Relaxed surfaces of Sr2Au6Si3 (R-3c)

Miller indices refer to the conventional cell with roughly a = 8.4 Å, c = 21.9 Å. A slab's termination, or an adsorbate's site, needn't be the most stable one. Unless it was free, the lattice is the bulk crystal's, which may come from another functional.

A (01-12) slab (48 Au, 24 Si and 16 Sr atoms), relaxed in r2SCAN:
88
Lattice="8.4578 0 0 0 17.0699 0 0 0 27.4148" pbc="T T F"
Si 7.376 3.91 8.113
Si 5.759 8.324 8.1
Au 5.916 5.871 8.354
Au 1.735 1.212 8.631
Au 2.901 5.574 8.564
Au 1.676 9.703 8.638
Au 7.327 10.176 8.591
Au 2.318 13.861 8.643
Si 1.268 3.666 8.685
Si 3.45 7.968 8.735
Au 7.27 1.543 8.753
Si 0.696 11.981 8.855
Au 5.125 14.541 8.94
Si 3.175 16.205 8.85
Sr 4.391 2.637 9.272
Sr 4.281 11.245 9.333
Sr 8.291 15.476 9.317
Sr 0.176 6.947 9.363
Au 6.979 12.733 10.041
Au 5.67 17.007 10.272
Au 7.043 4.256 10.561
Au 5.799 8.527 10.559
Au 2.904 0.053 11.11
Au 1.447 4.342 11.051
Au 2.946 8.604 11.112
Au 1.241 12.818 11.164
Sr 4.332 5.809 11.588
Sr 8.451 1.521 11.695
Sr 0.011 10.039 11.683
Sr 4.17 14.312 11.794
Si 7.674 13.591 12.547
Si 5.003 0.725 12.611
Au 3.048 2.618 12.644
Au 1.218 6.876 12.626
Au 3.07 11.195 12.624
Au 5.88 11.82 12.613
Au 1.172 15.467 12.635
Si 4.977 9.47 12.716
Au 6.841 15.948 12.688
Au 5.786 3.088 12.837
Si 7.742 5.115 12.761
Au 6.948 7.482 12.868
Si 2.707 0.112 13.704
Si 1.607 4.376 13.71
Si 2.621 8.657 13.705
Si 1.521 12.92 13.711
Au 5.738 5.55 14.547
Au 6.9 9.945 14.577
Si 7.71 3.563 14.699
Si 4.945 7.918 14.653
Au 5.846 14.154 14.727
Au 6.807 1.213 14.802
Au 1.159 1.838 14.791
Au 3.011 6.157 14.789
Au 1.18 10.415 14.771
Si 7.684 12.308 14.804
Au 3.057 14.635 14.779
Si 5.013 16.511 14.868
Sr 0.059 15.791 15.621
Sr 4.218 2.994 15.732
Sr 4.236 11.511 15.72
Sr 8.354 7.223 15.826
Au 2.988 0.215 16.251
Au 1.283 4.429 16.303
Au 1.325 12.979 16.304
Au 2.782 8.69 16.364
Au 6.888 4.506 16.856
Au 5.643 8.777 16.854
Au 7.016 13.095 17.143
Au 5.707 0.3 17.374
Sr 8.405 1.787 18.082
Sr 4.052 6.086 18.052
Sr 8.295 10.396 18.143
Sr 4.396 14.627 18.098
Au 7.562 15.562 18.475
Si 3.533 1.052 18.56
Si 1.054 13.898 18.564
Si 0.778 5.064 18.68
Si 2.961 9.367 18.73
Au 5.417 11.489 18.662
Au 5.359 2.857 18.824
Au 2.553 3.33 18.776
Au 2.494 11.821 18.784
Au 1.911 16.241 18.771
Au 1.328 7.458 18.85
Au 6.771 7.161 19.061
Si 6.928 4.708 19.315
Si 5.31 9.123 19.301

A (10-14) slab (36 Au, 18 Si and 12 Sr atoms), relaxed in r2SCAN:
66
Lattice="8.4578 0 0 0 12.0158 0 0 0 27.3151" pbc="T T F"
Sr 0.182 1.02 7.768
Sr 8.276 7.027 7.768
Au 7.396 3.931 8.179
Au 1.062 9.939 8.179
Au 1.625 3.9 8.258
Au 6.833 9.908 8.258
Si 3.327 2.05 8.652
Si 5.131 8.058 8.652
Au 5.768 0.332 9.301
Au 2.69 6.34 9.301
Si 5.582 2.88 9.376
Au 5.498 5.693 9.408
Si 2.876 8.888 9.376
Au 2.96 11.701 9.408
Si 3.491 4.094 10.169
Si 4.967 10.102 10.169
Au 1.528 1.931 10.564
Au 6.93 7.939 10.564
Sr 0.034 4.945 10.924
Sr 8.424 10.952 10.924
Au 7.223 1.97 11.113
Au 1.235 7.978 11.113
Au 5.443 4.039 11.94
Au 3.015 10.047 11.94
Sr 4.219 1.035 12.139
Sr 4.238 7.043 12.139
Au 2.614 3.872 12.492
Au 5.843 9.88 12.492
Si 0.723 1.892 12.937
Si 7.734 7.9 12.937
Au 7.02 0.269 13.595
Au 1.438 6.277 13.595
Si 6.92 2.949 13.658
Au 7.02 5.63 13.72
Si 1.538 8.957 13.658
Au 1.438 11.638 13.72
Si 0.723 4.007 14.378
Si 7.734 10.015 14.378
Au 2.614 2.027 14.823
Au 5.843 8.035 14.823
Sr 4.219 4.864 15.176
Sr 4.238 10.872 15.176
Au 5.443 1.859 15.375
Au 3.015 7.867 15.375
Au 7.223 3.928 16.202
Au 1.235 9.936 16.202
Sr 0.034 0.954 16.391
Sr 8.424 6.962 16.391
Au 1.528 3.968 16.751
Au 6.93 9.976 16.751
Si 3.491 1.804 17.146
Si 4.967 7.812 17.146
Au 5.498 0.206 17.907
Si 5.582 3.019 17.939
Au 2.96 6.214 17.907
Si 2.876 9.027 17.939
Au 5.768 5.567 18.014
Au 2.69 11.575 18.014
Si 3.327 3.849 18.664
Si 5.131 9.857 18.664
Au 1.625 1.998 19.058
Au 7.396 1.968 19.136
Au 1.062 7.976 19.136
Au 6.833 8.006 19.058
Sr 0.182 4.879 19.547
Sr 8.276 10.887 19.547

A (01-12) slab (24 Au, 12 Si and 8 Sr atoms), relaxed in r2SCAN with the first 18 atoms held:
44
Lattice="8.4578 0 0 0 8.5349 0 0 0 26.4836" pbc="T T F"
Si 4.977 0.857 11.713
Au 2.986 2.678 11.697
Si 7.71 5.124 11.713
Au 1.243 6.946 11.697
Au 5.8 3.222 11.845
Au 6.886 7.489 11.845
Si 2.733 0.115 12.776
Si 1.496 4.383 12.776
Au 6.886 1.276 13.707
Au 5.8 5.544 13.707
Si 7.71 3.641 13.839
Si 4.977 7.909 13.839
Au 1.243 1.82 13.855
Au 2.986 6.087 13.855
Sr 4.229 2.885 14.708
Sr 0 7.152 14.708
Au 2.814 0.045 15.472
Au 1.415 4.312 15.472
Au 1.815 1.084 7.718
Au 2.414 5.352 7.718
Si 0.998 3.383 7.903
Si 3.231 7.65 7.903
Au 7.484 1.929 8.044
Au 5.203 6.196 8.044
Sr 4.339 2.771 8.393
Sr 8.347 7.038 8.393
Au 5.824 0.184 9.382
Au 6.863 4.452 9.382
Au 3.015 0.072 10.186
Au 1.214 4.34 10.186
Sr 0.025 1.536 10.863
Sr 4.204 5.804 10.863
Au 5.721 0.265 16.019
Au 6.965 4.532 16.019
Sr 8.443 1.806 17.159
Sr 4.243 6.073 17.159
Si 3.052 0.692 17.833
Si 1.177 4.959 17.833
Au 2.78 3.112 17.987
Au 1.449 7.379 17.987
Au 5.744 3.106 18.272
Au 6.943 7.373 18.272
Si 5.369 0.722 18.422
Si 7.318 4.989 18.422

A (11-26) slab (48 Au, 24 Si and 16 Sr atoms), relaxed in r2SCAN:
88
Lattice="12.0158 0 0 -5.9534 13.3851 0 0 0 25.3969" pbc="T T F"
Si 4.141 2.064 7.725
Au -1.51 7.311 7.889
Si 9.957 0.434 8.168
Sr 5.083 10.345 8.241
Au 6.553 2.734 8.256
Si 9.073 2.781 8.327
Au -0.234 2.918 8.337
Sr -0.811 10.29 8.317
Au -3.841 11.454 8.439
Sr 1.229 5.916 8.531
Au 2.202 11.97 8.484
Sr 7.16 5.887 8.56
Au 4.211 7.225 8.721
Au 4.239 4.333 8.825
Au 0.311 0.195 8.918
Au 5.7 0.125 9.002
Si 3.103 0.193 9.077
Si 2.032 2.444 9.103
Au 2.185 9.309 9.066
Au -3.634 8.897 9.208
Au -1.889 4.858 9.426
Si 8.002 0.924 9.683
Si -1.966 7.271 10.378
Au 4.214 12.559 10.545
Au 6.052 8.208 10.74
Au 8.071 3.373 10.816
Si 4.145 5.773 10.915
Au 0.396 7.985 10.985
Si 3.014 8.012 11.03
Au 2.212 3.987 11.053
Au -1.794 12.457 11.117
Au 2.067 1.082 11.346
Sr 11.023 2.179 11.276
Sr 5.055 2.289 11.254
Sr -4.799 11.219 11.392
Sr 1.2 11.22 11.482
Au -1.881 9.628 11.556
Au -0.269 5.287 11.849
Au 6.432 5.471 11.829
Au 4.196 10.024 11.881
Si 9.111 5.3 11.975
Si 8.087 7.587 11.961
Au 8.17 0.792 12.126
Si 1.959 6.251 12.41
Si 4.322 12.575 12.987
Au 4.064 4.649 13.271
Si 3.123 0.142 13.422
Si -1.806 11.24 13.436
Au 0.488 0.154 13.548
Au 2.085 8.802 13.515
Au -0.151 13.355 13.568
Au -3.854 9.198 13.841
Sr 5.081 7.607 13.914
Sr -0.937 7.608 14.005
Sr 7.179 3.153 14.143
Sr 1.211 3.262 14.121
Au -1.849 4.359 14.051
Au 10.022 1.455 14.344
Au 8.074 6.369 14.279
Si 3.266 10.815 14.366
Au 5.885 10.841 14.412
Si 2.135 13.053 14.481
Au 4.163 2.068 14.581
Au 0.229 10.618 14.657
Au 2.067 6.268 14.852
Si -3.769 11.556 15.019
Si 4.232 4.518 15.714
Au 2.107 0.584 15.971
Au -2.101 9.93 16.188
Si 10.201 2.998 16.293
Si 9.131 5.249 16.32
Au 4.095 9.518 16.33
Au 6.534 5.316 16.395
Au -0.093 5.247 16.479
Au 7.995 1.108 16.572
Au 2.07 11.601 16.676
Sr -0.879 12.939 16.837
Au 4.079 6.856 16.913
Sr 5.052 12.911 16.866
Au -1.894 7.373 16.957
Au 0.453 2.524 17.06
Si 3.161 2.661 17.07
Au 5.681 2.707 17.141
Sr 7.091 8.537 17.08
Si 2.276 5.007 17.229
Sr 1.198 8.481 17.156
Au -4.225 11.515 17.508
Si 8.093 3.378 17.672

A (21-34) slab (60 Au, 30 Si and 20 Sr atoms), relaxed in r2SCAN with the first 41 atoms held:
110
Lattice="8.5349 0 0 -0.1536 20.7483 0 0 0 27.6351" pbc="T T F"
Sr 5.804 2.827 11.564
Si 4.229 9.855 11.571
Sr 5.727 13.201 11.564
Au 3.145 0.966 11.658
Au 8.349 15.153 11.869
Si 3.488 7.41 12.005
Au 7.412 0.081 12.287
Au 1.589 17.371 12.278
Au 1.123 6.814 12.589
Au 6.792 10.272 12.598
Si 4.894 20.234 12.871
Au 0.032 12.49 13.006
Au 5.39 5.929 13.217
Sr 2.731 4.068 13.312
Sr 2.654 14.442 13.312
Au 5.857 15.95 13.288
Si 4.152 17.789 13.304
Au 8.426 2.472 13.508
Si 7.755 5.182 13.587
Si 4.97 8.64 13.737
Au 4.299 11.35 13.817
Sr 1.46 9.754 14.013
Si -0.115 16.781 14.02
Au 6.715 18.621 14.037
Sr 1.383 20.128 14.013
Au 7.336 7.893 14.107
Au 4.159 1.332 14.318
Si 7.678 14.336 14.453
Au 5.933 3.549 14.727
Au 3.068 7.008 14.736
Au 5.313 13.741 15.037
Au 2.448 17.199 15.047
Si 0.703 6.412 15.32
Au 4.223 19.417 15.455
Au 1.666 2.128 15.737
Au 1.046 12.855 15.666
Sr 6.999 0.621 15.76
Si 8.497 3.967 15.753
Sr 6.922 10.995 15.76
Au 4.082 9.399 15.957
Si 3.411 12.108 16.036
Au 6.638 16.903 8.049
Si 5.152 6.148 8.202
Sr 2.828 0.622 8.441
Sr 2.825 10.941 8.381
Au 7.968 19.222 8.356
Si 4.302 3.951 8.535
Au 5.382 13.037 8.525
Au 5.972 2.195 8.581
Au 0.01 9.573 8.667
Sr 1.591 6.193 8.786
Si 7.713 11.941 8.754
Si 4.729 15.476 8.788
Au 7.076 4.861 8.979
Sr 1.475 16.736 8.988
Au 4.332 18.18 8.96
Au 7.593 14.591 9.14
Si 0.072 2.871 9.206
Au 4.227 8.112 9.336
Si 7.85 0.559 9.598
Au 5.795 10.463 9.703
Au 2.941 13.878 9.654
Au 2.445 3.331 9.997
Au 5.323 20.6 10.106
Si 0.71 13.299 10.421
Au 4.259 5.495 10.648
Au 1.731 8.898 10.726
Au 1.028 19.77 10.734
Sr 7.041 7.529 10.782
Si 0.027 10.889 10.99
Sr 6.913 17.848 10.953
Au 4.067 16.202 11.094
Si 3.389 19.056 11.088
Au 0.083 4.482 11.348
Si 0.779 1.694 11.357
Au 2.502 11.635 11.551
Si 0.696 15.575 16.231
Au -0.008 18.268 16.315
Si 4.205 2.927 16.408
Sr 5.695 16.719 16.443
Sr 5.729 6.33 16.486
Au 2.573 4.828 16.601
Au 3.038 14.796 16.595
Au 8.447 8.354 16.682
Si 3.368 0.511 16.753
Au 7.266 13.948 17.121
Au 1.74 10.505 17.368
Au 7.003 3.514 17.649
Si 4.888 13.258 17.748
Au 0.961 20.654 17.756
Au 0.19 5.794 17.952
Au 5.211 19.646 18.011
Si 4.119 10.951 18.156
Au 5.832 9.188 18.265
Sr 2.557 17.841 18.444
Au 8.398 16.183 18.47
Si 7.639 19.18 18.488
Sr 2.704 7.683 18.581
Si 5.043 2.242 18.679
Au 7.155 0.914 18.789
Si 8.405 9.903 18.796
Au 6.886 11.788 18.806
Au 4.288 4.546 18.883
Sr 1.379 13.28 18.925
Sr 1.37 2.95 18.995
Au 4.633 15.309 19.03
Au 3.416 0.532 19.255
Si 7.833 7.673 19.273
Au 6.188 17.431 19.467
Au 5.664 6.681 19.565

A (11-26) slab (48 Au, 24 Si and 16 Sr atoms), relaxed in r2SCAN:
88
Lattice="12.0158 0 0 -5.9534 13.3851 0 0 0 27.4856" pbc="T T F"
Au 2.113 3.766 8.136
Sr 4.954 2.279 8.198
Au 8.103 3.326 8.17
Sr 10.953 2.109 8.329
Si 3.91 5.487 8.295
Si 9.159 5.422 8.84
Au 6.382 5.491 8.784
Au -0.164 5.435 8.855
Au 8.14 0.765 9.024
Au 2.042 1.222 8.984
Si 1.987 6.631 9.305
Si 3.987 12.755 10.106
Au 2.134 8.897 10.302
Au 4.198 4.478 10.524
Au 5.849 0.185 10.616
Sr 5.07 7.724 10.599
Sr -1.004 7.815 10.582
Si -1.916 11.012 10.588
Si -2.652 13.343 10.598
Au -3.848 9.344 10.814
Au -5.702 13.32 10.783
Au -1.878 4.383 10.927
Au 8.116 6.566 10.865
Sr 1.169 3.245 11.184
Sr 7.187 3.165 11.159
Au 0.444 10.875 11.402
Au 10.03 1.589 11.532
Si 3.186 10.816 11.496
Au 5.757 10.69 11.607
Au 2.226 6.196 11.728
Si 2.101 13.166 11.669
Au 4.112 2.034 11.798
Si -3.966 11.694 11.997
Si 4.225 4.432 13.019
Si 9.208 5.709 13.033
Au -1.799 10.007 12.994
Au 2.036 0.652 13.102
Au -0.15 5.474 13.172
Si 10.247 3.276 13.326
Au 6.597 5.461 13.255
Sr 1.262 8.574 13.644
Au 8.091 1.243 13.742
Au 4.252 6.919 13.744
Sr 7.27 8.597 13.735
Au 4.207 9.785 13.71
Au 2.183 11.762 13.775
Sr -0.881 12.95 13.75
Sr 5.128 12.974 13.842
Au 5.746 2.701 14.23
Si 2.096 4.886 14.16
Au 0.477 2.688 14.314
Au -1.708 7.51 14.383
Si 3.135 2.453 14.452
Si 8.118 3.73 14.466
Au -3.827 11.54 14.492
Si -1.66 9.853 15.489
Au 8.231 6.128 15.688
Au 10.117 1.966 15.757
Si 4.289 8.381 15.817
Au 0.633 10.857 15.879
Au 2.313 6.573 15.953
Si 3.204 10.731 15.99
Au 5.945 10.673 16.083
Sr -0.842 4.917 16.302
Sr 5.156 4.997 16.327
Au 4.227 1.596 16.621
Au 2.205 3.779 16.559
Au 0.076 8.227 16.703
Au -1.778 12.203 16.671
Sr 1.331 0.347 16.904
Sr 7.273 0.439 16.886
Au 6.494 7.977 16.87
Si -2.974 8.204 16.887
Si -3.71 10.535 16.898
Au 8.145 3.684 16.962
Au 4.255 12.65 17.183
Si 2.403 8.792 17.38
Si 10.356 1.531 18.181
Au -1.714 6.94 18.501
Au 4.203 7.397 18.461
Au 0.492 2.727 18.63
Si 3.184 2.74 18.645
Au 5.961 2.671 18.702
Si 8.433 2.675 19.191
Sr 1.39 6.053 19.157
Au 4.24 4.836 19.315
Sr 7.39 5.883 19.287
Au -1.786 4.396 19.35

A (21-34) slab (60 Au, 30 Si and 20 Sr atoms), relaxed in r2SCAN:
110
Lattice="8.5349 0 0 -0.1536 20.7483 0 0 0 27.3426" pbc="T T F"
Au 2.25 17.052 7.959
Au 5.073 13.05 8.132
Si 0.886 6.054 8.187
Sr 7.192 10.753 8.237
Au 4.429 9.036 8.36
Au 3.773 19.205 8.362
Sr 7.196 0.595 8.467
Au 1.462 12.834 8.526
Au 1.758 2.161 8.613
Si 0.065 3.873 8.573
Si 3.478 11.309 8.612
Sr 5.901 6.047 8.689
Si 0.833 15.282 8.848
Sr 5.862 16.685 8.948
Au 2.831 4.804 8.973
Au 0.085 18.318 9.05
Si 4.391 2.849 9.235
Au 8.411 7.953 9.333
Au 7.441 13.841 9.449
Au 3.287 14.829 9.448
Si 3.666 0.554 9.622
Au 1.497 10.23 9.639
Au 6.761 3.287 10.045
Au 1.154 20.672 10.219
Si 5.21 13.434 10.61
Au 0.011 5.438 10.701
Sr 2.834 7.448 10.733
Au 5.99 8.961 10.71
Au 5.317 19.803 10.74
Si 4.399 10.92 10.923
Au -0.087 16.123 11.008
Sr 2.718 17.828 10.958
Si 7.682 19.132 11.146
Au 4.434 4.45 11.342
Si 5.053 1.723 11.444
Au 6.94 11.684 11.423
Si 0.023 9.743 11.562
Sr 1.608 13.132 11.563
Au 7.429 1.005 11.701
Sr 1.615 2.869 11.653
Si 7.843 7.382 12.077
Au 4.282 15.203 12.098
Au 6.044 17.409 12.217
Au 3.201 0.119 12.371
Au 2.598 10.185 12.463
Au 5.494 6.8 12.563
Si 0.673 20.215 12.862
Au 4.405 12.429 13.038
Si -0.11 17.674 13.244
Au 1.178 5.905 13.259
Sr 7.068 14.374 13.322
Au 1.634 15.898 13.325
Sr 7.029 4.04 13.402
Si 3.538 5.201 13.51
Au 4.218 2.531 13.65
Au 0.126 11.229 13.692
Si 0.806 8.559 13.833
Sr 5.851 9.72 13.941
Au 2.557 18.61 14.017
Sr 5.657 20.135 14.021
Au 3.167 7.854 14.084
Si 4.3 16.834 14.099
Au 8.474 1.331 14.305
Si 3.518 14.293 14.481
Au 7.385 6.959 14.78
Au 1.747 3.575 14.88
Au 1.143 13.641 14.971
Au 6.682 17.099 15.126
Au -0.091 19.305 15.244
Si 5.036 6.378 15.266
Au 5.45 12.755 15.641
Sr 2.73 10.89 15.69
Sr 2.736 0.628 15.779
Si 4.322 4.016 15.781
Au 5.939 2.076 15.919
Si 7.827 12.037 15.898
Au 8.445 9.31 16.001
Si 5.044 15.376 16.197
Au 4.277 18.385 16.335
Si 8.48 2.84 16.42
Sr 1.472 16.681 16.384
Au 6.889 4.799 16.633
Sr 1.51 6.312 16.61
Au 4.333 8.321 16.642
Au 7.409 14.705 16.603
Si 7.669 0.326 16.733
Au 3.037 13.836 17.124
Au 6.119 10.473 17.298
Au 2.847 3.53 17.703
Si 0.678 13.206 17.72
Au 0.903 19.68 17.895
Au 5.285 20.667 17.894
Au 4.468 5.807 18.01
Si -0.047 10.911 18.107
Au 4.106 16.19 18.292
Au 1.513 8.956 18.37
Sr 6.864 17.823 18.395
Si 3.358 19.226 18.495
Si 0.866 2.451 18.731
Sr 6.979 7.713 18.654
Au 2.587 11.599 18.73
Au 2.883 0.926 18.816
Si 4.28 9.887 18.77
Sr 5.683 13.165 18.876
Au 8.451 4.724 18.982
Au 0.418 15.304 18.981
Sr 5.687 3.007 19.106
Au 7.806 0.71 19.211
Si 3.458 7.706 19.155
Au 1.941 17.456 19.383

A (10-11) slab (24 Au, 12 Si and 8 Sr atoms), relaxed in r2SCAN with the first 17 atoms held:
44
Lattice="8.4578 0 0 -4.2289 7.4136 0 0 0 29.1207" pbc="T T F"
Si 0.748 4.53 12.169
Sr 4.229 0.732 12.281
Au -2.986 6.83 12.644
Au 2.657 6.392 12.997
Si -1.496 4.957 13.393
Au 2.657 3.522 13.788
Au 5.471 3.084 14.142
Sr 0 1.769 14.505
Si 0.748 5.384 14.616
Au -1.415 7.101 15.03
Au 5.644 0.313 15.214
Si 3.481 2.03 15.627
Sr 4.229 5.645 15.739
Au -1.243 4.329 16.102
Au 1.572 3.891 16.456
Si 5.725 2.456 16.851
Au 1.572 1.022 17.246
Si 4.747 3.03 7.793
Au 3.005 4.693 8.325
Au -2.653 5.127 8.538
Sr -0.041 3.23 8.748
Si 3.431 7.11 8.887
Au 5.791 1.304 9.093
Au 2.943 1.905 9.146
Si 1.504 0.038 9.893
Au 1.534 6.012 10.305
Au -1.194 5.573 10.794
Sr 4.22 4.253 11.125
Si 7.77 0.443 11.24
Au 1.373 2.199 11.561
Au -1.473 2.692 11.769
Au 7.184 0.661 17.643
Si 3.547 2.86 17.989
Sr 0.117 6.658 17.963
Au -2.653 4.832 18.411
Au 2.932 5.158 18.543
Sr 0.073 2.983 19.492
Si -2.896 7.071 19.506
Au 3.09 1.383 19.917
Si 3.26 7.157 19.989
Au 5.7 1.262 20.531
Au -1.157 5.824 20.768
Au 1.493 5.692 20.979
Sr 4.463 4.169 21.197

A (01-18) slab (60 Au, 30 Si and 20 Sr atoms), relaxed in r2SCAN:
110
Lattice="8.4578 0 0 0 20.7489 0 0 0 28.8113" pbc="T T F"
Sr 8.37 2.77 7.891
Sr 0.088 13.145 7.891
Au 1.422 5.544 8.899
Au 7.13 6.237 8.858
Au 7.036 15.919 8.899
Au 1.328 16.612 8.858
Si 0.675 10.093 9.051
Si 7.783 20.468 9.051
Au 5.891 3.921 9.431
Au 2.567 14.296 9.431
Si 7.018 8.664 9.561
Si 1.44 19.039 9.561
Au 2.842 3.42 9.803
Au 5.616 13.795 9.803
Sr 4.182 6.568 9.89
Si 0.825 7.708 9.928
Sr 4.275 16.942 9.89
Si 7.632 18.082 9.928
Au 1.234 1.016 10.09
Au 7.224 11.39 10.09
Au 6.736 1.47 10.541
Au 1.722 11.844 10.541
Au 2.602 9.18 10.866
Au 5.855 19.554 10.866
Au 5.348 9.527 11.225
Au 3.11 19.901 11.225
Sr 0.016 4.16 11.287
Sr 8.442 14.535 11.287
Si 4.796 3.061 11.475
Si 3.661 13.436 11.475
Au 6.941 7.152 11.715
Au 1.517 17.527 11.715
Si 2.732 1.751 11.943
Si 5.725 12.125 11.943
Au 1.331 6.916 12.269
Au 7.127 17.29 12.269
Si 4.977 0.632 12.375
Si 3.481 11.007 12.375
Au 3.042 4.668 12.576
Au 5.416 15.042 12.576
Sr 8.423 9.873 12.653
Sr 0.034 20.248 12.653
Au 5.826 4.84 12.948
Au 2.632 15.215 12.948
Au 6.892 2.191 13.447
Au 1.566 12.566 13.447
Sr 4.23 7.65 13.619
Sr 4.228 18.025 13.619
Au 1.275 2.632 13.772
Au 7.183 13.007 13.772
Si 7.683 6.511 14.002
Si 0.775 16.886 14.002
Au 2.834 0.266 14.113
Au 5.623 10.641 14.113
Si 1.479 5.314 14.406
Si 6.979 15.688 14.406
Au 2.834 10.361 14.698
Au 5.623 20.735 14.698
Si 7.683 4.116 14.809
Si 0.775 14.491 14.809
Au 1.275 7.995 15.039
Au 7.183 18.369 15.039
Sr 4.23 2.977 15.192
Sr 4.228 13.351 15.192
Au 6.892 8.436 15.365
Au 1.566 18.81 15.365
Au 5.826 5.787 15.863
Au 2.632 16.161 15.863
Sr 8.423 0.754 16.158
Au 3.042 5.96 16.236
Sr 0.034 11.128 16.158
Au 5.416 16.334 16.236
Si 4.977 9.995 16.436
Si 3.481 20.369 16.436
Au 1.331 3.711 16.543
Au 7.127 14.086 16.543
Si 2.732 8.876 16.868
Si 5.725 19.251 16.868
Au 6.941 3.475 17.096
Au 1.517 13.849 17.096
Si 4.796 7.566 17.337
Si 3.661 17.94 17.337
Sr 0.016 6.467 17.524
Sr 8.442 16.841 17.524
Au 5.348 1.1 17.586
Au 3.11 11.475 17.586
Au 2.602 1.447 17.945
Au 5.855 11.822 17.945
Au 6.736 9.157 18.27
Au 1.722 19.532 18.27
Au 1.234 9.612 18.722
Au 7.224 19.986 18.722
Si 0.825 2.92 18.883
Sr 4.182 4.059 18.922
Si 7.632 13.294 18.883
Sr 4.275 14.434 18.922
Au 2.842 7.207 19.008
Au 5.616 17.581 19.008
Si 7.018 1.963 19.25
Si 1.44 12.337 19.25
Au 5.891 6.706 19.381
Au 2.567 17.08 19.381
Si 0.675 0.534 19.76
Si 7.783 10.908 19.76
Au 1.422 5.083 19.912
Au 7.036 15.458 19.912
Au 7.13 4.39 19.953
Au 1.328 14.764 19.953
Sr 8.37 7.857 20.92
Sr 0.088 18.231 20.92
